Relaxed structures: HfPd on amorphous HfO2

The learned potential PET-MAD made the oxide and the electrode by melting and quenching. DFT then relaxed the atoms toward forces of 0.1 eV/Å.

A periodic stack of oxide and electrode (Hf75O84Pd32), relaxed in r2SCAN:
191
Lattice="10.5 0 0 0 10.5 0 0 0 26.4148" pbc="T T T"
Hf 4.112 5.162 0.092
Hf 5.743 10.154 0.108
O 8.987 2.384 0.158
O 0.34 9.425 0.317
Hf 2.448 10.276 0.553
O 7.105 8.677 0.711
Hf 7.014 6.41 0.821
O 1.409 1.616 0.9
O 0.319 7.014 1.332
O 3.388 3.923 1.536
O 5.718 5.067 1.494
O 4.332 9.665 1.548
O 0.55 4.025 1.702
O 3.597 6.497 1.831
O 6.527 0.519 1.98
O 9.135 10.4 2.012
O 8.545 5.689 2.179
O 2.046 9.139 2.229
Hf 0.074 8.781 2.398
Hf 2.027 2.808 2.515
O 6.489 7.248 2.697
Hf 7.293 9.145 2.736
Hf 10.448 5.605 2.769
O 3.02 1.037 3.047
Hf 3.788 8.19 2.964
Hf 4.427 4.952 3.145
Hf 5.02 0.881 3.2
O 8.903 7.982 3.272
O 5.1 2.901 3.398
O 0.573 1.903 3.655
Hf 9.178 1.171 3.762
O 5.466 9.368 3.848
O 0.948 7.085 3.859
O 2.506 4.234 4.003
Hf 7.817 6.317 4.09
O 0.068 9.949 4.231
O 8.014 2.69 4.345
O 4.22 6.68 4.317
O 6.311 5.057 4.412
O 9.409 5.071 4.623
O 2.846 9.053 4.635
O 7.966 10.177 4.552
Hf 1.861 0.426 4.713
O 5.636 1.038 5.136
Hf 6.108 3.029 5.226
O 6.924 7.486 5.486
O 2.613 1.919 5.71
Hf 1.648 7.718 5.675
O 9.718 1.444 5.828
O 4.599 4.278 5.871
Hf 6.275 9.669 5.901
Hf 9.259 3.476 6.072
Hf 2.617 3.83 6.087
Hf 5.233 6.384 6.072
Hf 9.7 9.905 6.248
O 10.126 7.878 6.298
O 2.805 6.171 6.431
O 1.333 9.872 6.458
O 0.646 3.991 6.633
O 4.914 8.356 6.646
O 7.31 3.435 6.801
O 7.904 9.795 7.135
Pd 5.34 0.917 8.341
Hf 10.152 7.394 8.296
Pd 8.357 5.448 8.381
Hf 1.856 9.449 8.411
Hf 2.702 6.429 8.477
Pd 3.85 3.361 8.75
Hf 0.514 4.412 8.697
Hf 4.733 8.64 8.679
Hf 6.723 3.283 8.8
Pd 1.469 1.933 9.006
Hf 7.784 0.009 9.071
Pd 5.434 5.814 9.072
Pd 9.249 2.384 9.42
Pd 7.603 7.806 9.662
Hf 3.488 0.849 10.275
Hf 0.123 0.143 10.616
Pd 5.894 9.818 10.819
Pd 10.488 8.007 10.879
Hf 8.885 5.514 10.995
Pd 1.233 5.644 10.976
Hf 2.677 8.267 11.004
Hf 3.898 4.504 11.154
Hf 5.853 7.126 11.494
Pd 6.566 4.388 11.562
Hf 8.157 1.955 11.833
Hf 1.087 3.003 11.754
Pd 5.37 1.913 11.914
Hf 8.365 9.015 12.119
Pd 2.09 0.599 12.584
Hf 4.567 9.949 13.066
Pd 3.756 7.271 13.214
Pd 9.602 6.863 13.322
Pd 9.851 0.554 13.493
Pd 9.598 3.648 13.491
Hf 1.975 5.311 13.667
Hf 1.173 8.85 13.667
Pd 7.068 0.238 13.763
Hf 3.837 2.793 13.915
Pd 6.784 3.168 14.145
Hf 5.335 5.348 14.135
Pd 6.603 7.797 14.189
Hf 1.159 2.027 14.87
Pd 3.134 0.261 15.172
Hf 8.501 5.405 15.306
Hf 8.889 8.988 15.373
Pd 0.614 7.179 15.646
Hf 8.646 1.924 15.689
Hf 3.995 8.113 15.72
Pd 0.613 4.39 15.856
Hf 5.72 0.634 16.005
Hf 3.323 4.908 16.576
Pd 5.904 6.065 16.704
Hf 1.171 9.915 16.778
Pd 3.629 2.314 16.992
Pd 6.507 8.774 16.966
Hf 6.293 3.32 17.233
Pd 0.353 1.986 17.431
Pd 8.715 0.002 17.498
Pd 8.81 4.159 17.577
Pd 3.898 9.963 17.733
Pd 2.481 7.489 17.834
Pd 10.291 8.183 18.117
Hf 0.522 5.634 18.173
Hf 8.067 6.864 18.223
Hf 4.885 7.632 18.867
O 6.252 2.183 18.992
Hf 6.557 0.16 19.684
Hf 4.284 2.456 19.725
O 8.359 9.905 19.843
O 0.536 4.926 20.06
O 7.729 6.659 20.186
O 2.535 1.497 20.32
O 3.083 3.992 20.337
O 5.791 8.814 20.334
Hf 1.179 2.982 20.403
O 5.032 6.385 20.434
Hf 10.169 9.99 20.531
O 4.826 0.711 20.716
O 10.367 1.507 20.92
O 1.672 9.449 20.936
Hf 9.426 5.817 21.025
O 5.5 3.586 21.179
O 8.675 3.994 21.315
O 10.085 7.956 21.463
Hf 3.22 0.017 21.644
O 7.175 0.999 21.598
Hf 4.17 5.066 21.694
Hf 6.497 7.39 21.658
Hf 7.171 2.967 22.06
Hf 1.565 7.784 22.133
O 2.473 6.026 22.262
O 1.176 3.164 22.39
O 7.322 8.971 22.612
O 9.909 10.237 22.594
O 3.36 8.695 22.747
O 0.061 5.762 22.85
O 8.178 6.586 22.773
O 5.18 6.622 23.016
Hf 10.299 1.72 23.123
O 2.932 1.067 23.246
O 3.651 3.996 23.345
Hf 9.208 8.4 23.404
Hf 7.035 0.228 23.577
O 8.351 1.858 23.652
O 5.798 1.952 23.733
O 7.365 4.18 23.709
Hf 1.662 4.692 23.748
O 0.816 8.211 23.892
O 10.133 3.562 24.271
Hf 9.034 5.375 24.304
Hf 4.235 7.779 24.444
Hf 3.907 2.295 24.493
O 5.512 9.413 24.642
O 8.548 9.815 24.743
O 0.239 1.164 25.044
O 2.838 6.218 25.098
O 9.339 7.254 25.134
O 2.264 3.347 25.311
Hf 7.145 3.066 25.363
O 0.49 5.352 25.524
O 5.205 3.594 25.722
O 7.043 0.967 25.783
Hf 0.926 7.383 25.792
O 2.741 8.685 25.762
O 5.372 6.746 25.915
O 7.884 4.945 26.022
O 3.998 0.866 26.078
Hf 0.385 3.133 26.181
Hf 9.291 0.37 26.261

A periodic stack of oxide and electrode (Hf75O84Pd32), relaxed in r2SCAN:
191
Lattice="10.5 0 0 0 10.5 0 0 0 25.8752" pbc="T T T"
O 6.725 8.72 0.009
O 0.93 0.755 0.239
O 4.77 0.845 0.201
O 9.529 7.684 0.189
Hf 7.659 10.491 0.226
O 3.989 8.7 0.608
O 7.253 1.938 0.706
Hf 2.692 7.167 0.714
O 1.195 5.6 0.87
O 4.691 3.011 1.5
O 7.234 6.94 1.642
O 9.151 10.202 1.626
O 9.699 3.128 1.729
O 4.336 6.368 1.705
Hf 5.58 8.222 1.81
O 1.565 8.363 1.93
O 2.772 0.463 1.989
Hf 0.217 1.249 2.043
O 6.495 10.145 2.046
O 6.689 4.525 2.216
Hf 10.035 7.979 2.156
Hf 4.693 1.037 2.283
O 9.489 6.007 2.502
Hf 0.458 4.573 2.562
Hf 7.821 2.932 2.662
Hf 4.604 4.616 2.735
O 1.232 2.666 3.118
O 4.375 9.374 3.114
O 2.554 4.912 3.236
Hf 7.507 6.038 3.518
O 0.552 10.449 3.501
O 6.426 1.689 3.599
O 8.7 8.465 3.576
O 9.061 1.433 3.676
Hf 2.301 9.382 3.671
Hf 7.827 10.319 3.663
O 6.132 7.594 3.8
O 4.004 2.406 3.954
O 0.608 7.503 3.961
O 8.303 4.127 4.167
O 5.571 5.102 4.415
O 0.508 4.68 4.718
O 3.154 7.74 4.657
Hf 2.345 3.209 4.752
O 6.332 10.078 4.972
Hf 1.854 6.276 5.111
O 8.635 6.452 5.235
Hf 4.975 8.552 5.179
O 3.658 10.427 5.168
Hf 10.404 0.855 5.431
Hf 5.212 1.239 5.486
Hf 9.764 8.126 5.466
O 1.205 9.529 5.583
O 8.796 10 5.636
O 1.753 1.655 5.799
O 3.085 4.826 5.822
Hf 9.105 4.585 6.067
O 9.64 2.567 6.249
Hf 5.118 4.963 6.452
O 0.656 6.969 6.507
O 4.772 2.895 6.559
O 5.066 7.026 6.561
O 7.137 4.526 6.758
Hf 2.488 10.411 7.006
Hf 8.108 9.815 7.771
Pd 5.236 10.331 7.949
Hf 9.82 2.293 8.319
Pd 0.149 10.269 8.347
Hf 0.165 7.603 8.385
Hf 4.845 7.728 8.506
Hf 4.57 2.421 8.599
Pd 2.119 3.994 8.563
Pd 10.006 4.859 8.701
Pd 8.143 7.007 8.724
Hf 7.29 4.36 8.834
Pd 7.308 1.488 9.146
Pd 2.336 1.322 9.31
Pd 4.708 5.11 9.304
Pd 2.498 8.977 9.328
Pd 6.726 8.938 9.996
Hf 2.157 6.213 10.092
Pd 9.987 0.944 10.677
Pd 5.701 2.838 10.947
Hf 1.007 3.37 10.902
Hf 4.468 10.376 10.891
Hf 9.588 6.049 10.958
Hf 6.35 6.354 11.278
Hf 0.419 8.785 11.407
Hf 8.335 3.281 11.593
Pd 3.659 7.835 11.646
Hf 7.676 0.268 11.754
Pd 1.988 0.51 11.777
Pd 3.745 5.049 11.943
Pd 8.462 8.148 12.402
Hf 3.466 2.555 12.539
Pd 5.827 8.896 12.869
Hf 1.421 6.178 13.067
Pd 6.085 4.169 13.23
Pd 5.666 1.267 13.337
Pd 10.341 3.979 13.301
Hf 10.431 0.991 13.423
Hf 8.301 5.692 13.791
Hf 2.481 9.044 13.79
Hf 4.638 6.509 14.179
Hf 7.965 2.455 14.52
Pd 8.016 10.197 14.469
Pd 2.419 4.109 14.625
Hf 10.022 8.314 14.64
Pd 2.692 1.168 14.731
Pd 6.97 7.677 15.189
Hf 4.836 2.998 15.306
Hf 5.244 9.949 15.291
Pd 0.262 2.74 15.614
Pd 10.092 5.581 15.842
Pd 6.796 4.941 15.945
Hf 2.027 6.708 16.033
Hf 0.482 0.236 16.364
Pd 2.842 9.184 16.409
Pd 6.895 1.428 16.709
Pd 4.089 5.155 16.687
Pd 4.019 1.123 17.186
Hf 7.693 9.382 17.199
Hf 8.813 3.484 17.326
Pd 10.29 8.213 17.25
Hf 2.334 3.144 17.356
Hf 4.994 7.564 17.4
Hf 8.082 6.434 17.78
Hf 5.713 3.525 18.274
O 9.347 2.589 19.139
O 7.621 9.96 19.153
O 2.101 2.746 19.317
O 4.886 7.468 19.476
Hf 7.658 1.443 19.641
Hf 3.486 1.087 19.827
O 5.58 2.034 19.792
O 7.864 6.429 19.881
O 5.487 4.54 20.071
Hf 8.516 4.469 20.142
Hf 5.984 9.124 20.084
O 1.53 0.38 20.233
O 2.4 5.751 20.241
Hf 0.457 2.233 20.392
O 4.288 9.937 20.39
O 0.031 4.317 20.512
Hf 4.23 6.014 20.677
O 10.083 7.575 20.758
O 9.508 0.78 20.994
Hf 0.406 9.476 21.206
O 6.763 0.4 21.324
O 7.698 2.943 21.334
Hf 0.839 5.991 21.363
O 1.916 8.107 21.507
Hf 5.555 3.074 21.6
O 3.787 2.005 21.699
Hf 8.328 7.274 21.749
O 6.49 8.21 21.868
O 4.004 4.402 22.204
O 8.934 5.386 22.168
O 1.005 2.206 22.327
O 9.073 9.213 22.383
O 6.373 4.989 22.583
O 4.205 6.971 22.562
Hf 8.13 0.654 22.675
O 1.551 4.831 22.878
Hf 2.681 3.033 23.124
O 0.871 9.911 23.155
Hf 2.573 8.044 23.367
O 6.35 2.49 23.528
Hf 7.976 4.02 23.479
O 0.497 7.025 23.452
O 9.091 2.299 23.583
Hf 5.888 8.668 23.841
Hf 4.815 5.396 23.873
O 8.142 7.548 23.897
O 4.008 9.351 23.952
O 6.856 10.41 24.095
Hf 0.424 1.399 24.218
O 2.577 1.274 24.265
Hf 10.008 8.618 24.292
O 9.302 0.019 24.74
O 4.018 3.687 24.683
Hf 0.709 5.226 24.731
O 2.863 6.339 24.725
O 0.995 3.29 24.798
O 5.77 6.874 24.808
O 9.164 5.114 24.864
O 6.654 4.54 25.143
O 1.685 8.656 25.216
Hf 5.604 2.685 25.486
Hf 7.689 6.495 25.607
Hf 2.886 10.409 25.732

A periodic stack of oxide and electrode (Hf75O84Pd32), relaxed in r2SCAN:
191
Lattice="10.5 0 0 0 10.5 0 0 0 26.1975" pbc="T T T"
Hf 3.285 6.789 0.024
Hf 3.492 10.01 0.119
O 5.777 0.19 0.222
O 1.332 0.105 0.347
Hf 0.993 4.319 0.389
Hf 6.449 8.664 0.616
O 7.467 4.457 0.766
O 9.963 5.844 0.818
O 4.765 5.931 1.057
O 7.774 1.78 1.172
O 2.715 8.419 1.313
Hf 10.159 0.795 1.377
O 4.636 2.389 1.353
O 10.186 2.985 1.365
O 7.42 7.132 1.492
Hf 0.608 7.608 1.581
O 1.875 5.951 1.676
O 9.83 9.175 1.764
O 2.411 3.535 1.851
O 3.969 0.101 2.083
Hf 6.062 1.108 2.137
Hf 8.428 3.569 2.17
O 5.197 8.315 2.247
O 7.087 9.882 2.32
O 1.241 1.086 2.639
Hf 5.703 6.369 2.721
Hf 3.116 1.882 2.936
O 9.354 0.577 3.331
O 7.107 4.866 3.349
Hf 2.773 5.053 3.266
Hf 3.566 8.85 3.325
O 1.477 8.412 3.44
Hf 8.444 8.903 3.441
O 9.765 7.065 3.5
O 7.435 2.36 3.613
O 4.673 4.476 3.569
O 3.822 6.811 3.686
O 9.624 4.285 3.878
O 5.043 1.645 4.038
O 7.19 7.398 4.156
O 2.863 0.234 4.32
Hf 0.907 10.419 4.314
O 2.359 3.267 4.391
Hf 8.363 5.861 4.628
Hf 6 3.536 4.757
O 1.543 5.66 4.923
O 9.836 9.196 4.963
Hf 8.553 1.333 5.072
O 7.365 10.197 5.064
Hf 0.461 3.459 5.199
Hf 0.528 7.496 5.152
O 4.564 9.066 5.238
O 0.228 1.463 5.321
Hf 5.533 0.281 5.655
O 7.18 4.751 5.94
O 1.755 8.903 5.938
O 6.787 2.056 6.107
O 9.199 3.004 6.23
O 9.454 6.666 6.219
O 4.59 3.686 6.395
Hf 3.056 4.942 6.413
O 1.363 3.857 6.897
Hf 3.439 8.704 6.996
O 3.731 6.708 7.113
Hf 7.825 3.551 7.553
Pd 4.755 0.181 8.23
Hf 9.135 7.228 8.18
Hf 4.693 2.84 8.376
Pd 1.061 9.081 8.623
Pd 6.758 5.902 8.831
Hf 1.468 3.755 8.898
Hf 3.391 6.232 9.202
Pd 7.137 1.32 9.363
Pd 0.734 6.453 9.442
Pd 8.897 9.627 9.53
Hf 2.437 0.794 9.61
Pd 9.249 4.575 9.585
Hf 6.248 8.911 9.573
Pd 3.584 9.008 10.213
Hf 6.797 3.743 10.511
Hf 9.589 1.86 10.605
Hf 7.854 6.833 11.005
Hf 3.552 3.671 11.086
Pd 5.153 6.158 11.133
Hf 0.305 8.562 11.121
Hf 5.19 0.98 11.268
Pd 1.487 2.137 11.692
Hf 0.755 4.866 11.665
Pd 2.439 7.072 11.784
Hf 7.967 9.877 12.123
Pd 8.672 4.715 12.542
Pd 7.821 2.071 12.649
Hf 5.243 8.519 12.568
Pd 5.673 3.818 12.836
Hf 2.477 10.261 12.835
Pd 10.258 0.55 13.126
Pd 9.048 7.548 13.16
Hf 3.909 5.69 13.633
Pd 6.658 6.268 13.565
Hf 4.027 2.1 13.982
Pd 2.052 3.792 13.978
Pd 6.223 0.242 14.109
Hf 10.02 3.164 14.151
Hf 0.678 6.584 14.219
Pd 2.979 8.147 14.227
Hf 7.056 3.603 15.059
Pd 10.094 9.12 15.129
Hf 7.417 8.335 15.255
Hf 8.574 0.812 15.41
Pd 8.751 5.763 15.563
Hf 1.428 1.083 15.75
Pd 5.072 7.083 15.699
Hf 4.408 9.823 15.778
Pd 2.521 6.076 16.062
Pd 4.974 1.904 16.394
Pd 0.97 3.955 16.451
Pd 1.802 8.831 16.533
Hf 3.754 4.094 17.281
Pd 6.883 3.363 17.591
Hf 0.248 6.273 17.556
Pd 8.631 7.902 17.636
Hf 6.559 6.035 17.677
Hf 9.58 2.713 17.778
Pd 5.946 8.676 17.92
Hf 10.31 9.935 17.89
Hf 3.564 7.558 18.002
Hf 6.735 0.741 18.1
Pd 3.87 0.03 18.24
Pd 1.689 1.754 18.21
O 3.543 3.891 19.256
O 0.809 5.993 19.471
O 0.678 9.464 19.639
O 9.639 3.49 19.681
O 6.75 5.727 19.707
O 6.565 1.568 19.937
O 3.186 7.577 20.012
Hf 4.296 2.102 20.25
Hf 7.683 3.947 20.331
Hf 1.286 4.064 20.255
Hf 4.536 5.588 20.255
O 2.17 2.255 20.585
Hf 4.753 8.973 20.615
Hf 7.623 7.438 20.716
Hf 0.922 7.727 20.687
O 6.783 9.497 20.822
O 3.499 0.137 20.876
Hf 1.108 0.471 20.979
O 5.483 3.86 20.956
O 9.496 7.881 21.123
O 9.625 0.711 21.229
O 2.87 5.083 21.381
O 5.359 7.101 21.408
Hf 7.701 0.756 21.542
O 8.421 5.443 21.485
O 1.61 9.138 22.01
O 7.569 2.762 22.076
O 0.573 4.131 22.106
O 4.931 1.661 22.255
O 0.985 6.634 22.533
O 7.306 7.87 22.731
O 4.669 9.14 22.764
O 1.691 1.125 22.887
Hf 3.581 0.286 23.027
Hf 5.811 3.455 23.087
Hf 9.71 5.386 23.098
Hf 2.342 4.976 23.391
O 7.618 0.228 23.507
O 5.678 5.394 23.478
Hf 5.453 7.322 23.548
O 3.783 3.555 23.698
Hf 1.139 8.126 23.922
O 3.234 6.793 24.035
O 10.303 9.658 24.016
Hf 8.437 8.814 24.085
O 9.595 7.153 24.287
O 8.377 4.748 24.38
O 2.445 9.622 24.5
O 0.65 4.816 24.574
Hf 0.898 0.855 24.734
O 6.081 2.569 24.885
O 3.75 1.079 24.973
O 6.952 7.447 25.122
Hf 7.448 1.136 25.4
O 9.584 1.304 25.526
O 1.757 2.585 25.608
Hf 3.812 2.976 25.718
O 2.888 4.842 25.694
O 4.624 8.374 25.672
O 1.262 7.464 25.827
O 8.021 9.653 25.866
Hf 8.222 5.937 25.967

A periodic stack of oxide and electrode (Hf75O84Pd32), relaxed in r2SCAN:
191
Lattice="10.5 0 0 0 10.5 0 0 0 25.9484" pbc="T T T"
O 9.885 0.531 0.125
Hf 5.775 4.458 0.118
Hf 3.315 7.188 0.306
O 9.285 8.425 0.265
O 5.048 0.332 0.501
Hf 3.688 1.884 0.711
Hf 7.575 7.254 0.795
O 8.806 2.961 0.93
O 9.272 6.024 1.007
O 1.953 1.003 1.278
O 1.579 6.54 1.277
O 7.554 10.223 1.294
O 4.109 5.689 1.533
O 5.563 2.779 1.656
O 3.48 8.775 1.715
O 0.856 9.3 1.661
O 6.949 5.292 1.795
O 5.877 7.719 1.835
Hf 7.527 1.75 2.067
Hf 9.459 9.527 2.184
Hf 5.406 9.69 2.173
O 0.495 3.965 2.311
Hf 9.005 4.536 2.342
O 3.039 3.319 2.398
Hf 2.318 5.25 2.583
O 8.34 7.944 2.696
O 3.827 0.754 2.819
Hf 2.244 9.976 2.968
O 9.096 0.815 3.052
Hf 5.602 6.001 3.184
O 6.261 0.808 3.357
O 7.858 3.18 3.448
Hf 4.621 2.467 3.667
Hf 1.326 2.759 3.835
O 1.081 0.82 4.004
O 9.104 5.613 4.01
O 3.705 6.213 4.03
O 5.082 9.208 4.136
O 5.594 4.21 4.218
O 10.176 9.066 4.21
O 1.416 4.962 4.412
O 6.504 6.942 4.641
Hf 8.425 7.594 4.657
O 2.458 9.067 4.79
O 3.033 3.069 4.931
Hf 9.595 0.59 5.054
O 10.258 2.845 5.065
O 7.946 9.521 5.192
Hf 4.054 7.883 5.42
Hf 6.227 0.003 5.454
O 5.36 1.861 5.456
Hf 6.94 3.25 5.564
O 7.886 1.485 5.712
Hf 10.153 4.872 5.671
O 9.949 6.962 5.918
Hf 3.005 4.973 5.977
O 2.222 6.939 6.048
Hf 0.863 8.363 6.024
O 8.308 4.506 6.447
O 5.154 9.126 6.62
O 0.075 10.274 6.649
O 4.446 6.327 6.73
O 1.228 4.531 6.926
Pd 5.423 3.601 7.919
Pd 8.41 8.017 8.168
Hf 7.638 4.912 8.355
Hf 5.751 9.008 8.521
Hf 4.456 5.867 8.703
Hf 10.277 9.933 8.652
Pd 7.65 0.404 8.795
Pd 5.074 1.182 8.8
Hf 1.29 4.533 8.915
Pd 1.632 7.947 9.301
Pd 0.765 1.818 9.457
Hf 2.906 0.305 9.836
Pd 6.696 6.883 9.821
Pd 3.404 3.337 9.946
Pd 9.404 3.944 9.956
Hf 9.818 6.77 10.172
Pd 6.63 2.892 10.342
Pd 8.548 9.229 10.824
Hf 3.847 8.226 10.925
Hf 8.976 1.464 11.036
Hf 5.987 0.138 11.12
Pd 5.163 5.288 11.456
Hf 2.52 5.544 11.598
Hf 0.749 9.194 11.816
Hf 1.389 2.469 11.909
Hf 7.794 4.763 12.207
Hf 6.515 7.651 12.329
Pd 10.479 4.699 12.372
Pd 3.037 0.269 12.486
Hf 4.405 2.743 12.451
Pd 9.139 7.253 12.787
Pd 6.944 2.068 12.941
Pd 1.288 7.028 13.44
Pd 3.96 7.213 13.424
Hf 8.225 10.106 13.52
Pd 0.451 0.586 13.662
Pd 2.252 4.184 13.935
Hf 5.105 9.791 13.903
Hf 9.273 2.645 14.093
Hf 5.366 5.101 14.345
Hf 2.755 1.546 15.048
Hf 10.183 5.549 15.041
Pd 9.969 8.637 14.982
Hf 2.237 9.033 15.034
Hf 7.574 7.278 15.249
Hf 6.107 1.913 15.473
Pd 7.667 4.329 15.515
Pd 0.605 3.048 15.889
Hf 2.703 6.13 15.886
Pd 5.051 7.638 15.88
Pd 7.42 9.892 15.989
Pd 3.873 3.653 16.099
Hf 10.166 0.515 16.456
Pd 4.685 10.267 16.495
Hf 0.498 7.981 17.327
Pd 8.866 6.105 17.443
Pd 2.146 10.375 17.389
Pd 0.876 5.125 17.635
Pd 6.035 3.254 17.746
Hf 8.912 3.285 17.704
Hf 6.054 5.807 17.774
O 8.983 1.169 17.954
Pd 1.786 2.505 18.261
Hf 3.618 7.928 18.252
Hf 4.209 1.377 18.511
Hf 3.338 4.73 18.697
O 0.782 8.437 19.369
O 8.48 3.005 19.714
Hf 8.021 0.934 19.764
O 6.575 5.927 19.764
O 2.862 6.69 19.832
Hf 1.355 10.406 19.939
O 5.863 1.057 19.992
Hf 0.76 6.492 20.028
O 4.726 8.379 20.123
O 9.854 0.115 20.367
Hf 8.062 4.803 20.606
O 7.348 9.456 20.604
O 3.459 0.615 20.685
O 3.768 4.528 20.823
O 10.483 4.671 20.828
Hf 4.816 6.412 20.765
Hf 1.693 3.552 21
Hf 4.763 2.67 21.115
O 9.112 6.697 21.137
Hf 5.302 9.95 21.217
O 1.096 1.666 21.441
O 6.402 3.646 21.564
O 8.148 1.356 21.758
O 1.175 6.846 22.02
Hf 8.031 8.203 21.974
O 1.402 9.677 22.021
O 6.636 6.681 22.226
Hf 9.977 0.697 22.39
O 3.229 2.825 22.588
O 8.523 4.305 22.551
O 3.993 6.897 22.625
O 5.277 1.187 22.674
Hf 2.648 0.82 22.762
Hf 10.138 5.451 22.839
O 3.773 9.608 22.798
O 1.317 4.283 22.91
O 6.185 9.037 22.902
Hf 2.345 7.995 23.115
Hf 7.326 2.609 23.185
O 9.002 9.601 23.226
O 9.277 2.13 23.84
O 9.612 7.092 23.882
O 0.907 0.846 23.956
Hf 5.674 7.137 23.959
Hf 2.813 4.281 24.271
Hf 5.178 10.278 24.412
O 6.969 0.829 24.532
O 2.035 6.226 24.671
O 3.235 0.665 24.824
O 6.898 3.505 24.865
O 10.18 4.776 24.886
O 4.43 5.677 24.926
O 4.276 8.365 24.924
O 1.549 8.521 25.035
Hf 8.31 10.028 25.136
O 6.825 8.623 25.234
O 4.279 3.234 25.315
O 6.83 6.1 25.278
Hf 10.226 2.87 25.419
O 1.758 3.162 25.532
Hf 0.083 6.774 25.602
Hf 1.292 10.396 25.734
